Relaxed point defects in HfO2 (P21/c)

Each is one defect in a periodic cell, named by the atoms that it adds and removes. Nearby atoms may have rearranged, and its site needn't be the most stable one. Unless it was free, the lattice is the bulk crystal's, which may come from another functional.

Zr in place of one Hf atom (Hf23O48Zr, charge -2), loosely relaxed in r2SCAN:
72
Lattice="5.9795 -5.1809 -5.2321 5.9795 5.1809 -5.2321 3.3849 0 10.4436" pbc="T T T"
O 8.392 0.821 -6.989
Hf 10.208 -0.21 -6.746
Hf 7.323 -2.808 -6.314
Hf 7.282 2.386 -6.3
O 9.033 -1.734 -6.061
O 10.826 1.259 -5.286
O 6.271 -1.239 -5.129
O 11.36 -1.245 -5.114
O 6.179 3.925 -5.148
O 8.159 -3.475 -4.524
O 8.008 1.764 -4.39
Hf 9.762 -2.37 -4.18
Hf 4.747 -2.408 -4.103
Hf 9.752 2.831 -4.129
Hf 6.865 0.218 -3.704
Hf 11.979 0.244 -3.707
Zr 6.795 -4.831 -3.625
O 8.605 -0.842 -3.44
O 5.294 1.343 -2.743
O 10.409 1.352 -2.709
O 5.004 -3.836 -2.581
O 10.905 -1.318 -2.496
O 5.772 -1.236 -2.479
O 5.763 3.807 -2.493
O 2.494 0.868 -1.837
O 7.615 0.869 -1.808
O 12.734 0.877 -1.821
O 7.579 -4.356 -1.722
Hf 4.201 -0.222 -1.525
Hf 9.333 -0.214 -1.532
Hf 14.461 -0.219 -1.541
Hf 6.396 -2.8 -1.155
Hf 6.432 2.377 -1.106
O 3.027 -1.731 -0.797
O 8.158 -1.724 -0.833
O 8.168 3.439 -0.816
O 4.9 1.262 -0.14
O 9.979 1.257 -0.117
O 10.463 -1.251 0.109
O 5.341 -1.245 0.118
O 7.176 -3.449 0.803
O 7.181 1.724 0.805
O 12.303 1.706 0.8
Hf 8.888 -2.38 1.062
Hf 8.894 2.815 1.074
Hf 5.998 0.219 1.519
Hf 11.122 0.23 1.536
O 7.725 -0.861 1.791
O 12.825 -0.868 1.793
O 2.66 -0.83 1.816
O 7.723 4.313 1.796
O 9.557 -3.857 2.458
O 4.443 1.347 2.489
O 9.522 1.348 2.486
O 4.963 -1.336 2.739
O 10.02 -1.344 2.71
O 10.049 3.848 2.705
O 6.747 0.873 3.413
Hf 3.342 -0.219 3.672
Hf 8.469 -0.225 3.696
Hf 5.57 2.381 4.13
Hf 5.6 -2.806 4.165
O 7.313 -1.716 4.419
O 7.266 3.475 4.407
O 9.085 -3.899 5.047
O 4.008 1.26 5.089
O 9.099 1.253 5.102
O 4.491 -1.256 5.337
O 6.312 1.735 6.017
Hf 8.042 2.831 6.305
Hf 5.166 0.211 6.734
O 6.873 -0.865 7.021

Zr in place of one Hf atom (Hf23O48Zr, charge -1, atomic moments summing to 0.8 μB), loosely relaxed in r2SCAN:
72
Lattice="5.9795 -5.1809 -5.2321 5.9795 5.1809 -5.2321 3.3849 0 10.4436" pbc="T T T"
O 8.449 0.844 -7.019
Hf 10.216 -0.208 -6.765
Hf 7.323 -2.806 -6.322
Hf 7.302 2.379 -6.318
O 9.04 -1.726 -6.061
O 10.845 1.255 -5.322
O 6.211 3.906 -5.153
O 6.243 -1.251 -5.121
O 11.357 -1.249 -5.12
O 8.089 -3.426 -4.463
O 8.031 1.746 -4.412
Hf 9.767 -2.367 -4.169
Hf 9.767 2.818 -4.141
Zr 6.838 -4.927 -3.691
Hf 6.879 0.216 -3.711
Hf 11.985 0.222 -3.708
O 8.61 -0.845 -3.438
O 5.18 -3.823 -2.661
O 5.303 1.325 -2.745
O 10.418 1.342 -2.728
O 5.795 -1.315 -2.496
O 10.912 -1.324 -2.5
O 5.773 3.807 -2.493
O 7.601 -4.321 -1.774
O 2.502 0.856 -1.817
O 7.616 0.864 -1.811
O 12.734 0.87 -1.819
Hf 4.221 -0.221 -1.531
Hf 9.335 -0.215 -1.536
Hf 14.459 -0.218 -1.543
Hf 6.426 -2.809 -1.098
Hf 6.438 2.371 -1.099
O 3.056 -1.736 -0.816
O 8.165 -1.727 -0.824
O 8.163 3.453 -0.82
O 4.884 1.254 -0.133
O 9.986 1.257 -0.127
O 5.367 -1.253 0.111
O 10.472 -1.253 0.106
O 7.18 -3.449 0.809
O 7.185 1.724 0.802
O 12.299 1.724 0.796
Hf 8.902 -2.375 1.07
Hf 8.902 2.811 1.07
Hf 6.005 0.219 1.52
Hf 11.129 0.221 1.521
O 2.656 -0.853 1.804
O 7.731 -0.864 1.792
O 12.844 -0.86 1.78
O 7.73 4.314 1.795
O 9.561 -3.85 2.466
O 4.444 1.344 2.489
O 9.542 1.342 2.48
O 4.956 -1.334 2.731
O 10.038 -1.336 2.712
O 10.051 3.848 2.701
O 6.753 0.871 3.412
Hf 3.351 -0.216 3.678
Hf 8.474 -0.22 3.688
Hf 5.587 -2.807 4.14
Hf 5.575 2.377 4.129
O 7.304 -1.719 4.41
O 7.285 3.462 4.404
O 9.103 -3.904 5.059
O 9.116 1.249 5.094
O 4.009 1.257 5.095
O 4.495 -1.254 5.33
O 6.315 1.732 6.024
Hf 8.07 -2.385 6.307
Hf 8.044 2.816 6.298
Hf 5.155 0.213 6.735
O 6.876 -0.864 7.012

Zr in place of one Hf atom (Hf47O96Zr), relaxed in r2SCAN:
144
Lattice="-4.2497 10.3618 -5.2184 -4.2497 -10.3618 -5.2184 -6.8444 0 10.4574" pbc="T T T"
Zr -7.604 0.217 -8.92
O -8.705 -1.347 -7.699
O -6.862 -4.312 -7.021
O -6.855 0.875 -7.006
Hf -10.261 -0.219 -6.733
Hf -8.04 -2.809 -6.298
Hf -8.039 2.375 -6.294
O -6.32 -1.722 -6.021
O -6.319 3.46 -6.02
O -4.498 -9.098 -5.348
O -4.492 -3.925 -5.336
O -9.608 1.254 -5.325
O -4.49 1.256 -5.334
O -4.493 6.433 -5.335
O -9.122 -1.257 -5.09
O -7.296 -3.459 -4.407
O -7.297 1.724 -4.402
O -7.299 6.902 -4.408
Hf -5.578 -7.552 -4.131
Hf -10.691 -2.373 -4.123
Hf -5.577 -2.374 -4.13
Hf -5.577 2.807 -4.13
Hf -5.582 7.984 -4.129
Hf -8.472 -4.964 -3.686
Hf -3.355 -4.964 -3.693
Hf -8.471 0.216 -3.685
Hf -3.356 0.217 -3.693
Hf -8.471 5.396 -3.687
Hf -3.356 5.396 -3.694
O -6.751 -6.048 -3.41
O -11.866 -0.868 -3.401
O -6.751 -0.868 -3.41
O -6.752 4.312 -3.41
O -4.938 -9.019 -2.711
O -10.039 -3.847 -2.715
O -4.925 -3.847 -2.722
O -10.04 1.334 -2.714
O -4.925 1.334 -2.722
O -4.926 6.509 -2.724
O -4.438 -6.514 -2.488
O -9.555 -1.335 -2.48
O -4.441 -1.334 -2.49
O -9.554 3.846 -2.483
O -4.439 3.845 -2.489
O -7.729 -4.313 -1.794
O -2.613 -4.312 -1.802
O -12.843 0.868 -1.787
O -7.729 0.867 -1.793
O -2.614 0.868 -1.802
O -7.729 6.048 -1.794
Hf -6.01 -5.398 -1.517
Hf -11.123 -0.217 -1.51
Hf -6.009 -0.217 -1.518
Hf -6.009 4.963 -1.519
Hf -8.901 -2.807 -1.075
Hf -3.79 -2.807 -1.082
Hf -8.902 2.373 -1.075
Hf -3.788 2.374 -1.081
Hf -8.902 7.555 -1.074
O -7.183 -6.904 -0.797
O -12.3 -1.721 -0.788
O -7.183 -1.722 -0.797
O -2.074 -1.722 -0.805
O -7.183 3.458 -0.797
O -2.07 3.461 -0.804
O -7.186 8.639 -0.794
O -10.47 -3.926 -0.103
O -5.359 -3.925 -0.111
O -10.471 1.256 -0.103
O -5.357 1.256 -0.111
O -10.471 6.437 -0.103
O -5.358 6.435 -0.11
O -9.986 -6.437 0.131
O -4.874 -6.436 0.124
O -9.986 -1.257 0.132
O -4.873 -1.256 0.123
O -9.983 3.927 0.13
O -4.872 3.925 0.124
O -8.161 -8.64 0.818
O -13.275 -3.459 0.824
O -8.16 -3.459 0.817
O -13.268 1.738 0.817
O -8.161 1.722 0.818
O -3.047 1.724 0.811
O -8.16 6.903 0.818
Hf -6.441 -7.557 1.094
Hf -11.551 -2.379 1.101
Hf -6.441 -2.374 1.094
Hf -11.549 2.812 1.1
Hf -6.441 2.806 1.094
Hf -9.332 -4.965 1.538
Hf -9.334 0.216 1.539
Hf -4.221 0.216 1.531
Hf -9.333 5.399 1.539
O -7.613 -6.049 1.814
O -12.716 -0.874 1.831
O -7.615 -0.868 1.815
O -2.502 -0.866 1.807
O -12.728 4.314 1.821
O -7.614 4.312 1.815
O -10.902 -3.848 2.509
O -5.789 -3.846 2.502
O -10.903 1.335 2.509
O -5.79 1.334 2.502
O -10.903 6.514 2.509
O -10.419 -6.514 2.74
O -10.413 -1.336 2.745
O -5.305 -1.335 2.736
O -10.417 3.848 2.743
O -5.304 3.846 2.736
O -10.419 9.027 2.74
O -8.591 -4.313 3.43
O -8.593 0.868 3.431
O -3.481 0.866 3.424
O -8.592 6.048 3.431
Hf -11.988 -5.398 3.714
Hf -6.871 -5.396 3.706
Hf -11.984 -0.219 3.719
Hf -6.873 -0.217 3.707
Hf -11.989 4.963 3.715
Hf -6.872 4.963 3.707
Hf -9.766 -7.983 4.145
Hf -4.653 2.373 4.144
Hf -9.769 7.553 4.15
Hf -9.765 -2.808 4.151
Hf -9.767 2.374 4.152
O -8.044 -6.9 4.425
O -8.046 -1.723 4.428
O -8.047 3.458 4.427
O -6.222 1.256 5.114
O -5.737 -1.256 5.348
O -10.862 9.092 5.344
O -10.851 -6.435 5.355
O -10.851 -1.257 5.357
O -10.851 3.923 5.356
O -9.025 -3.459 6.043
O -9.025 1.722 6.043
Hf -7.305 -2.375 6.32
Hf -7.306 2.806 6.319
Hf -5.085 0.216 6.755
O -8.482 -0.869 7.039
O -8.48 4.312 7.04
O -6.653 1.333 7.724
Hf -7.741 -0.22 8.928

Zr in place of one Hf atom (Hf47O96Zr, charge +2), loosely relaxed in r2SCAN:
144
Lattice="-4.2497 10.3618 -5.2184 -4.2497 -10.3618 -5.2184 -6.8444 0 10.4574" pbc="T T T"
Zr -7.711 0.035 -8.927
O -9.141 1.313 -7.883
O -8.692 -1.339 -7.684
O -6.603 1.196 -7.301
O -6.858 -4.289 -7.026
Hf -10.298 -0.217 -6.703
Hf -8.043 -2.816 -6.277
Hf -8.111 2.468 -6.274
O -6.362 -1.602 -6.019
O -6.369 3.528 -5.994
O -4.474 1.232 -5.35
O -4.493 -3.927 -5.341
O -9.623 1.271 -5.307
O -4.5 6.421 -5.328
O -9.133 -1.254 -5.087
O -7.222 1.591 -4.58
O -7.275 -3.465 -4.431
O -7.317 6.862 -4.419
Hf -5.58 2.799 -4.153
Hf -5.561 -7.548 -4.115
Hf -10.697 -2.365 -4.108
Hf -5.578 -2.36 -4.13
Hf -5.638 7.932 -4.136
Hf -8.474 -4.961 -3.694
Hf -3.342 -4.955 -3.694
Hf -8.468 0.208 -3.69
Hf -3.351 0.215 -3.69
Hf -8.491 5.379 -3.658
Hf -3.368 5.388 -3.696
O -6.756 -6.063 -3.412
O -11.876 -0.857 -3.376
O -6.77 -0.899 -3.381
O -6.791 4.244 -3.381
O -10.036 -3.844 -2.718
O -4.931 -3.834 -2.728
O -10.041 1.326 -2.698
O -4.909 1.336 -2.732
O -4.934 6.51 -2.717
O -4.458 -6.484 -2.494
O -9.559 -1.324 -2.474
O -4.442 -1.326 -2.499
O -9.581 3.834 -2.457
O -4.437 3.848 -2.491
O -7.729 -4.295 -1.811
O -2.615 -4.293 -1.816
O -7.696 0.914 -1.842
O -2.585 0.883 -1.812
O -7.721 6.05 -1.801
O -12.881 0.878 -1.704
Hf -6.039 -5.379 -1.521
Hf -11.135 -0.206 -1.492
Hf -6.006 -0.216 -1.518
Hf -6.01 4.946 -1.513
Hf -8.899 -2.791 -1.076
Hf -3.815 -2.81 -1.094
Hf -8.894 2.364 -1.068
Hf -3.775 2.376 -1.083
Hf -8.91 7.537 -1.073
O -7.195 -6.886 -0.769
O -12.314 -1.719 -0.782
O -7.19 -1.704 -0.779
O -2.101 -1.723 -0.802
O -7.193 3.468 -0.775
O -2.036 3.451 -0.791
O -7.201 8.639 -0.777
O -12.361 3.353 -0.643
O -10.47 -3.914 -0.108
O -5.37 -3.939 -0.104
O -10.492 1.269 -0.07
O -5.328 1.258 -0.112
O -10.475 6.419 -0.096
O -5.354 6.434 -0.105
O -4.874 -6.453 0.135
O -9.983 -6.427 0.121
O -9.993 -1.252 0.133
O -4.869 -1.263 0.124
O -4.86 3.919 0.122
O -9.987 3.921 0.153
O -8.172 -8.648 0.838
O -13.283 -3.463 0.819
O -8.149 -3.474 0.817
O -8.142 1.702 0.804
O -2.989 1.686 0.798
O -8.157 6.907 0.822
Hf -6.465 -7.571 1.118
Hf -11.556 -2.397 1.08
Hf -6.43 -2.385 1.102
Hf -6.428 2.805 1.096
Hf -11.453 2.847 1.202
Hf -9.327 -4.953 1.522
Hf -9.291 0.205 1.531
Hf -4.212 0.211 1.528
Hf -9.309 5.413 1.544
O -12.726 -0.865 1.83
O -7.6 -0.887 1.825
O -2.489 -0.883 1.829
O -13.357 1.78 1.782
O -7.608 4.306 1.818
O -12.685 4.361 1.822
O -7.661 -6.106 1.885
O -10.894 -3.851 2.503
O -5.817 -3.881 2.524
O -10.831 1.325 2.524
O -5.775 1.327 2.497
O -10.888 6.518 2.515
O -10.443 -6.5 2.701
O -5.288 -1.354 2.737
O -10.402 -1.347 2.745
O -5.293 3.846 2.73
O -10.421 9.028 2.746
O -10.401 3.845 2.755
O -8.565 0.855 3.436
O -3.476 0.879 3.426
O -8.577 6.048 3.428
O -8.609 -4.365 3.456
Hf -12.011 -5.376 3.709
Hf -6.903 -5.439 3.75
Hf -11.863 -0.263 3.708
Hf -6.853 -0.226 3.711
Hf -12 4.982 3.722
Hf -6.855 4.969 3.697
Hf -9.841 -7.91 4.019
Hf -4.658 2.376 4.147
Hf -9.764 7.531 4.14
Hf -9.74 -2.83 4.158
Hf -9.737 2.36 4.16
O -8.033 -1.74 4.425
O -8.041 3.464 4.42
O -11.149 -9.111 5.141
O -6.216 1.255 5.113
O -10.835 -1.273 5.346
O -10.907 9.039 5.328
O -10.815 -6.459 5.352
O -5.732 -1.26 5.357
O -10.866 3.904 5.354
O -9.022 -3.457 6.04
O -9.022 1.714 6.036
Hf -7.296 -2.383 6.318
Hf -7.322 2.814 6.287
Hf -5.093 0.203 6.767
O -8.479 -0.881 7.048
O -8.494 4.314 7.04
O -6.671 1.345 7.704
Hf -7.752 -0.243 8.91

Zr in place of one Hf atom (Hf23O48Zr, charge +2), loosely relaxed in HSE06:
72
Lattice="5.9795 -5.1809 -5.2321 5.9795 5.1809 -5.2321 3.3849 0 10.4436" pbc="T T T"
O 8.461 0.835 -7.042
Hf 10.133 -0.253 -6.717
Hf 7.299 2.351 -6.337
O 8.948 -1.83 -5.892
O 10.825 1.271 -5.355
O 6.254 -1.293 -5.131
O 11.31 -1.245 -5.109
O 6.165 3.857 -5.137
O 8.03 1.726 -4.456
Hf 9.737 2.786 -4.167
Hf 9.856 -2.323 -4.055
Hf 6.883 0.218 -3.718
Hf 12.011 0.239 -3.738
O 7.959 -3.418 -3.493
O 8.633 -0.813 -3.43
O 10.463 1.344 -2.753
O 5.316 -3.89 -2.683
O 5.298 1.33 -2.729
O 5.758 -1.307 -2.525
O 10.913 -1.325 -2.509
O 5.767 3.848 -2.476
O 7.864 -3.974 -2.134
O 7.64 0.934 -1.862
O 12.812 0.945 -1.911
O 2.459 0.887 -1.764
Hf 14.442 -0.241 -1.576
Hf 4.174 -0.191 -1.535
Hf 9.327 -0.182 -1.547
Hf 6.352 -2.716 -1.098
Hf 6.445 2.359 -1.089
O 3.023 -1.717 -0.805
O 8.089 -1.631 -0.809
O 8.109 3.589 -0.802
O 4.857 1.268 -0.103
O 10.025 1.275 -0.148
O 5.341 -1.269 0.091
O 10.443 -1.266 0.084
O 7.254 -3.597 0.574
O 12.381 1.64 0.747
O 7.221 1.688 0.739
Hf 8.875 -2.377 0.992
Hf 8.905 2.813 1.056
Zr 0.774 0.037 1.512
Hf 6.037 0.218 1.498
Hf 11.133 0.211 1.487
O 7.676 -0.954 1.821
O 2.59 -0.875 1.82
O 7.697 4.255 1.839
O 12.798 -0.959 1.878
O 9.541 -3.839 2.428
O 9.571 1.327 2.45
O 4.511 1.33 2.486
O 4.931 -1.332 2.722
O 10.01 -1.323 2.662
O 10.023 3.848 2.706
O 6.791 0.898 3.368
Hf 3.466 -0.26 3.675
Hf 8.451 -0.212 3.671
Hf 10.609 -2.731 3.975
Hf 5.62 -2.824 4.128
Hf 5.586 2.369 4.127
O 7.312 -1.705 4.456
O 7.247 3.507 4.453
O 9.317 -3.935 5.104
O 4.021 1.236 5.061
O 9.114 1.228 5.087
O 4.504 -1.272 5.322
O 6.308 1.677 6.002
Hf 8.053 -2.363 6.311
Hf 7.984 2.749 6.297
Hf 5.127 0.193 6.742
O 6.834 -0.896 7.046

Zr in place of one Hf atom (Hf23O48Zr, charge -1, atomic moments summing to 0.7 μB), loosely relaxed in HSE06:
72
Lattice="5.9795 -5.1809 -5.2321 5.9795 5.1809 -5.2321 3.3849 0 10.4436" pbc="T T T"
O 8.449 0.853 -7.029
Hf 10.212 -0.206 -6.768
Hf 7.329 -2.808 -6.318
Hf 7.301 2.38 -6.312
O 9.034 -1.712 -6.053
O 10.854 1.254 -5.321
O 6.197 3.907 -5.153
O 6.236 -1.253 -5.117
O 11.346 -1.251 -5.116
O 8.107 -3.439 -4.486
O 8.038 1.737 -4.422
Hf 9.76 -2.368 -4.176
Hf 9.764 2.821 -4.142
Zr 6.834 -4.915 -3.678
Hf 6.88 0.219 -3.71
Hf 11.987 0.224 -3.706
O 8.604 -0.854 -3.426
O 5.312 1.324 -2.75
O 10.426 1.343 -2.729
O 5.166 -3.824 -2.648
O 5.794 -1.312 -2.495
O 10.901 -1.325 -2.498
O 5.757 3.806 -2.486
O 7.608 -4.312 -1.775
O 2.511 0.866 -1.833
O 7.623 0.875 -1.822
O 12.74 0.879 -1.83
Hf 4.222 -0.223 -1.539
Hf 9.334 -0.216 -1.538
Hf 14.457 -0.219 -1.547
Hf 6.425 -2.811 -1.101
Hf 6.439 2.371 -1.1
O 3.048 -1.724 -0.804
O 8.158 -1.717 -0.813
O 8.159 3.46 -0.809
O 4.895 1.253 -0.138
O 9.995 1.258 -0.129
O 5.356 -1.253 0.114
O 10.464 -1.254 0.109
O 7.184 -3.456 0.798
O 7.19 1.716 0.791
O 12.306 1.715 0.787
Hf 8.9 -2.375 1.068
Hf 8.9 2.813 1.068
Hf 6.011 0.218 1.521
Hf 11.13 0.223 1.523
O 2.657 -0.86 1.817
O 7.727 -0.873 1.802
O 12.834 -0.869 1.79
O 7.724 4.306 1.804
O 9.572 -3.852 2.461
O 4.455 1.343 2.483
O 9.55 1.342 2.477
O 4.953 -1.333 2.735
O 10.029 -1.336 2.715
O 10.043 3.848 2.704
O 6.76 0.879 3.401
Hf 3.35 -0.218 3.675
Hf 8.472 -0.221 3.687
Hf 5.591 -2.807 4.144
Hf 5.578 2.376 4.131
O 7.3 -1.711 4.423
O 7.275 3.474 4.414
O 9.109 -3.904 5.051
O 4.019 1.258 5.091
O 9.124 1.25 5.09
O 4.488 -1.256 5.333
O 6.324 1.721 6.01
Hf 8.077 -2.392 6.31
Hf 8.042 2.819 6.295
Hf 5.159 0.212 6.735
O 6.872 -0.879 7.022

Zr in place of one Hf atom (Hf23O48Zr, charge -2), relaxed in HSE06:
72
Lattice="5.9795 -5.1809 -5.2321 5.9795 5.1809 -5.2321 3.3849 0 10.4436" pbc="T T T"
O 8.396 0.828 -6.998
Hf 10.205 -0.208 -6.746
Hf 7.319 -2.81 -6.308
Hf 7.286 2.382 -6.299
O 9.021 -1.722 -6.047
O 10.835 1.263 -5.293
O 6.26 -1.238 -5.124
O 11.349 -1.248 -5.111
O 6.174 3.927 -5.143
O 8.163 -3.488 -4.529
O 8.018 1.755 -4.401
Hf 9.757 -2.367 -4.179
Hf 4.75 -2.411 -4.1
Hf 9.754 2.831 -4.131
Hf 6.866 0.219 -3.701
Hf 11.981 0.246 -3.711
Zr 6.799 -4.816 -3.615
O 8.597 -0.854 -3.43
O 5.304 1.348 -2.747
O 10.418 1.349 -2.713
O 5.012 -3.842 -2.59
O 10.898 -1.318 -2.492
O 5.766 -1.236 -2.477
O 5.758 3.816 -2.488
O 2.502 0.882 -1.851
O 7.622 0.879 -1.818
O 12.739 0.886 -1.834
O 7.588 -4.354 -1.73
Hf 4.2 -0.22 -1.527
Hf 9.331 -0.215 -1.536
Hf 14.457 -0.217 -1.541
Hf 6.403 -2.803 -1.162
Hf 6.432 2.375 -1.104
O 3.02 -1.72 -0.788
O 8.153 -1.715 -0.825
O 8.162 3.445 -0.808
O 4.904 1.265 -0.14
O 9.989 1.257 -0.119
O 10.455 -1.252 0.111
O 5.332 -1.245 0.118
O 7.184 -3.46 0.79
O 7.186 1.716 0.796
O 12.308 1.697 0.79
Hf 8.883 -2.381 1.059
Hf 8.892 2.814 1.071
Hf 6.003 0.218 1.52
Hf 11.124 0.229 1.538
O 7.717 -0.87 1.799
O 12.818 -0.878 1.804
O 2.651 -0.835 1.826
O 7.716 4.304 1.807
O 9.562 -3.858 2.456
O 4.45 1.345 2.484
O 9.529 1.348 2.48
O 4.956 -1.334 2.742
O 10.011 -1.347 2.712
O 10.038 3.848 2.711
O 6.754 0.88 3.402
Hf 3.343 -0.223 3.674
Hf 8.469 -0.228 3.691
Hf 5.572 2.378 4.131
Hf 5.603 -2.805 4.166
O 7.308 -1.707 4.432
O 7.26 3.484 4.416
O 9.091 -3.9 5.052
O 4.016 1.262 5.086
O 9.107 1.255 5.097
O 4.485 -1.259 5.341
O 6.322 1.724 6.004
Hf 8.041 2.836 6.304
Hf 5.167 0.213 6.734
O 6.866 -0.877 7.035

Zr in place of one Hf atom (Hf23O48Zr, charge +1, atomic moments summing to 0.8 μB), loosely relaxed in HSE06:
72
Lattice="5.9795 -5.1809 -5.2321 5.9795 5.1809 -5.2321 3.3849 0 10.4436" pbc="T T T"
O 8.487 0.876 -7.057
Hf 10.2 -0.225 -6.757
Hf 7.323 -2.807 -6.324
Hf 7.331 2.392 -6.319
O 9.024 -1.715 -6.03
O 10.857 1.252 -5.345
O 6.168 -1.25 -5.129
O 11.334 -1.257 -5.112
O 6.212 3.93 -5.128
O 8.056 -3.457 -4.444
O 8.058 1.719 -4.438
Hf 9.773 2.802 -4.157
Hf 4.677 -2.41 -4.092
Hf 9.776 -2.374 -4.148
Hf 6.879 0.218 -3.708
Hf 11.983 0.217 -3.713
O 8.577 -0.89 -3.417
O 5.307 -3.85 -2.713
O 5.31 1.322 -2.748
O 10.408 1.317 -2.737
O 5.782 -1.344 -2.497
O 10.899 -1.329 -2.501
O 5.774 3.826 -2.488
O 7.629 -4.304 -1.806
O 2.512 0.865 -1.825
O 7.61 0.867 -1.82
O 12.754 0.942 -1.819
Hf 4.235 -0.202 -1.538
Hf 9.311 -0.241 -1.54
Hf 14.457 -0.212 -1.548
Hf 6.445 -2.81 -1.072
Hf 11.437 2.324 -1.104
Hf 6.443 2.37 -1.086
O 3.061 -1.711 -0.814
O 8.153 -1.724 -0.791
O 8.16 3.457 -0.795
O 9.961 1.236 -0.12
O 4.88 1.251 -0.128
O 5.36 -1.255 0.117
O 10.471 -1.267 0.105
O 7.185 -3.464 0.804
O 7.175 1.716 0.826
O 12.301 1.725 0.763
Hf 8.908 -2.383 1.078
Hf 8.88 2.819 1.083
Zr 0.913 0.209 1.528
Hf 6.01 0.197 1.529
Hf 11.149 0.212 1.507
O 2.623 -0.881 1.818
O 7.735 -0.883 1.835
O 12.853 -0.863 1.788
O 7.718 4.322 1.816
O 9.564 -3.849 2.486
O 4.467 1.328 2.496
O 9.564 1.336 2.482
O 4.915 -1.353 2.726
O 10.053 -1.333 2.717
O 10.035 3.849 2.71
O 6.762 0.819 3.459
Hf 3.353 -0.217 3.697
Hf 8.553 -0.135 3.652
Hf 5.576 2.38 4.144
O 7.238 -1.692 4.395
O 7.29 3.467 4.4
O 9.107 -3.892 5.087
O 4.015 1.247 5.108
O 9.145 1.281 5.09
O 4.496 -1.269 5.333
O 6.319 1.73 6.022
Hf 8.038 2.806 6.299
Hf 5.143 0.224 6.74
O 6.87 -0.879 6.971
